Relaxed structures: P2/c InTaO4(010) on P42/mnm MgTa2O6(101)

2 cells of InTaO4(010) on 1 of MgTa2O6(101), with [100] along [010]; the film is strained by +0.3% and −3.1% in the plane and +1.8% along its normal. The learned potential PET-MAD placed the film on the substrate, for up to three pairs of terminations. DFT then relaxed up to 6 Å on each side of the interface, with the rest of the substrate held and the rest of the film rigid, and the same atoms of each slab alone.

The interface (16 In, 10 Mg, 124 O and 36 Ta atoms), relaxed in r2SCAN+rVV10:
186
Lattice="4.7057 0 0 0 10.3119 0 0 0 60.48" pbc="T T F"
O 4.175 10.279 7.848
O 1.292 3.389 8.031
Mg 0.153 1.803 8.259
O 3.883 7.61 9.194
O 3.348 2.398 9.416
Ta 4.54 9.388 9.395
Ta 2.143 4.157 9.47
O 1.369 5.855 9.472
O 1.134 0.635 9.594
O 3.772 4.888 10.395
Ta 0.018 6.63 10.668
O 3.344 10.017 10.682
Ta 2.395 1.444 10.809
O 1.002 8.355 10.754
O 1.368 3.18 10.894
O 3.339 7.137 12.033
O 3.754 2.049 12.097
Mg 4.661 3.934 12.172
O 0.975 5.746 12.225
Mg 2.318 8.99 12.169
O 1.413 0.574 12.3
Ta 0 1.157 13.548
O 3.242 4.536 13.453
Ta 2.353 6.313 13.548
O 3.807 9.691 13.459
O 0.95 2.876 13.734
O 1.403 8.032 13.734
O 3.303 1.855 14.767
O 3.756 7.011 14.767
O 0.897 0.197 15.049
Ta 2.353 3.574 14.953
O 1.456 5.353 15.049
Ta 0 8.73 14.953
O 3.756 4.156 16.231
O 3.303 9.312 16.231
Mg 2.353 0.861 16.344
Mg 0 6.017 16.344
O 1.403 2.722 16.458
O 0.95 7.878 16.458
O 3.809 1.526 17.64
O 3.25 6.681 17.64
Ta 0 3.304 17.736
Ta 2.353 8.46 17.736
O 0.95 5.023 17.922
O 1.403 10.179 17.922
O 3.303 4.002 18.954
O 3.756 9.158 18.954
Ta 0 0.566 19.14
Ta 2.353 5.721 19.14
O 0.897 2.344 19.236
O 1.456 7.5 19.236
O 3.303 1.148 20.418
O 3.756 6.303 20.418
Mg 2.353 3.008 20.531
Mg 0 8.165 20.531
O 1.403 4.87 20.645
O 0.95 10.025 20.645
O 3.809 3.673 21.827
O 3.25 8.829 21.827
Ta 2.353 0.296 21.923
Ta 0 5.452 21.923
O 1.403 2.015 22.109
O 0.95 7.171 22.109
O 3.756 0.994 23.141
O 3.303 6.15 23.141
Ta 2.372 7.871 23.314
Ta 4.696 2.715 23.355
O 0.881 4.496 23.438
O 1.459 9.646 23.421
O 3.306 3.29 24.628
O 3.74 8.445 24.605
Mg 4.688 0.006 24.685
Mg 2.32 5.119 24.699
O 0.99 1.886 24.837
O 1.386 6.989 24.79
O 3.721 5.807 26.042
O 3.397 0.685 26.122
Ta 0.044 7.548 26.106
Ta 2.355 2.44 26.208
O 0.977 9.302 26.22
O 1.413 4.153 26.464
O 3.457 8.357 27.328
O 3.723 3.217 27.355
Ta 2.264 9.977 27.376
Ta 4.563 4.888 27.464
O 0.962 6.632 27.499
O 1.485 1.414 27.575
O 3.67 5.557 28.968
Mg 2.837 7.452 29.124
O 2.034 9.416 29.133
O 4.254 3.215 30.491
O 4.085 8.269 30.533
O 1.862 1.53 30.603
O 1.729 6.583 30.551
In 3.01 4.832 30.908
In 2.905 10.076 30.979
Ta 0.633 2.327 31.708
Ta 0.564 7.456 31.776
O 4.309 0.679 32.159
O 1.667 3.957 32.204
O 4.24 5.854 32.222
O 1.624 9.049 32.218
O 1.642 1.341 33.393
O 4.287 3.262 33.37
O 1.614 6.518 33.38
O 4.246 8.426 33.365
Ta 0.604 4.877 33.81
Ta 0.602 10.051 33.807
In 2.96 2.311 34.705
In 2.948 7.459 34.709
O 4.087 0.508 35.016
O 1.813 4.101 35.026
O 4.095 5.665 35.022
O 1.799 9.252 35.022
O 1.812 1.523 36.435
O 4.094 3.081 36.433
O 1.812 6.678 36.435
O 4.094 8.237 36.433
In 2.953 4.88 36.739
In 2.953 10.036 36.739
Ta 0.599 2.301 37.657
Ta 0.599 7.457 37.657
O 4.275 0.669 38.077
O 1.63 3.933 38.076
O 4.275 5.825 38.077
O 1.63 9.089 38.076
O 1.63 1.354 39.255
O 4.272 3.249 39.254
O 1.63 6.51 39.255
O 4.272 8.405 39.254
Ta 0.599 4.878 39.674
Ta 0.599 10.034 39.674
In 2.952 2.301 40.593
In 2.952 7.457 40.593
O 4.094 0.504 40.898
O 1.812 4.1 40.899
O 4.094 5.66 40.898
O 1.812 9.256 40.899
O 1.812 1.523 42.32
O 4.094 3.081 42.318
O 1.812 6.678 42.32
O 4.094 8.237 42.318
In 2.953 4.88 42.624
In 2.953 10.036 42.624
Ta 0.599 2.301 43.543
Ta 0.599 7.457 43.543
O 4.275 0.669 43.963
O 1.63 3.933 43.961
O 4.275 5.825 43.963
O 1.63 9.089 43.961
O 1.63 1.354 45.141
O 4.272 3.249 45.139
O 1.63 6.51 45.141
O 4.272 8.405 45.139
Ta 0.599 4.878 45.559
Ta 0.599 10.034 45.559
In 2.952 2.301 46.478
In 2.952 7.457 46.478
O 4.094 0.504 46.783
O 1.812 4.1 46.784
O 4.094 5.66 46.783
O 1.812 9.256 46.784
O 1.813 1.518 48.183
O 4.095 3.087 48.18
O 1.813 6.674 48.183
O 4.095 8.242 48.18
In 2.953 4.879 48.52
In 2.953 10.035 48.52
Ta 0.599 2.302 49.384
Ta 0.599 7.458 49.384
O 4.274 0.686 49.841
O 1.633 3.913 49.839
O 4.274 5.842 49.841
O 1.633 9.069 49.839
O 1.648 1.299 50.978
O 4.255 3.303 50.976
O 1.648 6.455 50.978
O 4.255 8.459 50.976
Ta 0.595 4.881 51.503
Ta 0.595 10.037 51.503
In 2.95 2.305 52.173
In 2.95 7.461 52.173
O 4.175 0.703 52.653
O 1.722 3.903 52.652
O 4.175 5.859 52.653
O 1.722 9.059 52.652

The strained slab of P2/c InTaO4(010) alone (16 In, 64 O and 16 Ta atoms), relaxed in r2SCAN+rVV10:
96
Lattice="4.7057 0 0 0 10.3119 0 0 0 35.84" pbc="T T F"
O 1.723 1.31 6.867
O 4.18 3.256 6.867
O 1.723 6.465 6.867
O 4.18 8.412 6.867
In 2.951 4.861 7.333
In 2.951 10.017 7.333
Ta 0.598 2.283 8.018
Ta 0.598 7.438 8.018
O 4.249 0.706 8.548
O 1.654 3.859 8.549
O 4.249 5.862 8.548
O 1.654 9.015 8.549
O 1.631 1.319 9.681
O 4.272 3.245 9.681
O 1.631 6.475 9.681
O 4.272 8.401 9.681
Ta 0.599 4.86 10.134
Ta 0.599 10.016 10.134
In 2.951 2.282 11.01
In 2.951 7.438 11.01
O 4.094 0.488 11.342
O 1.809 4.077 11.342
O 4.094 5.644 11.342
O 1.809 9.233 11.342
O 1.811 1.502 12.746
O 4.093 3.061 12.745
O 1.811 6.658 12.746
O 4.093 8.217 12.745
In 2.952 4.859 13.051
In 2.952 10.015 13.051
Ta 0.598 2.281 13.969
Ta 0.598 7.437 13.969
O 4.274 0.649 14.389
O 1.629 3.912 14.388
O 4.274 5.805 14.389
O 1.629 9.068 14.388
O 1.629 1.334 15.567
O 4.271 3.229 15.565
O 1.629 6.49 15.567
O 4.271 8.385 15.565
Ta 0.598 4.858 15.985
Ta 0.598 10.014 15.985
In 2.951 2.281 16.905
In 2.951 7.437 16.905
O 4.093 0.484 17.21
O 1.811 4.08 17.21
O 4.093 5.64 17.21
O 1.811 9.236 17.21
O 1.811 1.502 18.632
O 4.093 3.061 18.63
O 1.811 6.658 18.632
O 4.093 8.217 18.63
In 2.952 4.859 18.936
In 2.952 10.015 18.936
Ta 0.598 2.281 19.854
Ta 0.598 7.437 19.854
O 4.274 0.649 20.274
O 1.629 3.912 20.273
O 4.274 5.805 20.274
O 1.629 9.068 20.273
O 1.629 1.334 21.452
O 4.271 3.229 21.45
O 1.629 6.49 21.452
O 4.271 8.385 21.45
Ta 0.598 4.858 21.87
Ta 0.598 10.014 21.87
In 2.951 2.281 22.79
In 2.951 7.437 22.79
O 4.093 0.484 23.095
O 1.811 4.08 23.095
O 4.093 5.64 23.095
O 1.811 9.236 23.095
O 1.812 1.498 24.495
O 4.094 3.066 24.492
O 1.812 6.654 24.495
O 4.094 8.222 24.492
In 2.952 4.859 24.832
In 2.952 10.015 24.832
Ta 0.599 2.282 25.696
Ta 0.599 7.438 25.696
O 4.274 0.666 26.153
O 1.632 3.892 26.151
O 4.274 5.822 26.153
O 1.632 9.048 26.151
O 1.648 1.279 27.289
O 4.254 3.282 27.287
O 1.648 6.435 27.289
O 4.254 8.438 27.287
Ta 0.594 4.861 27.814
Ta 0.594 10.017 27.814
In 2.949 2.284 28.485
In 2.949 7.44 28.485
O 4.174 0.683 28.964
O 1.721 3.882 28.963
O 4.174 5.839 28.964
O 1.721 9.038 28.963
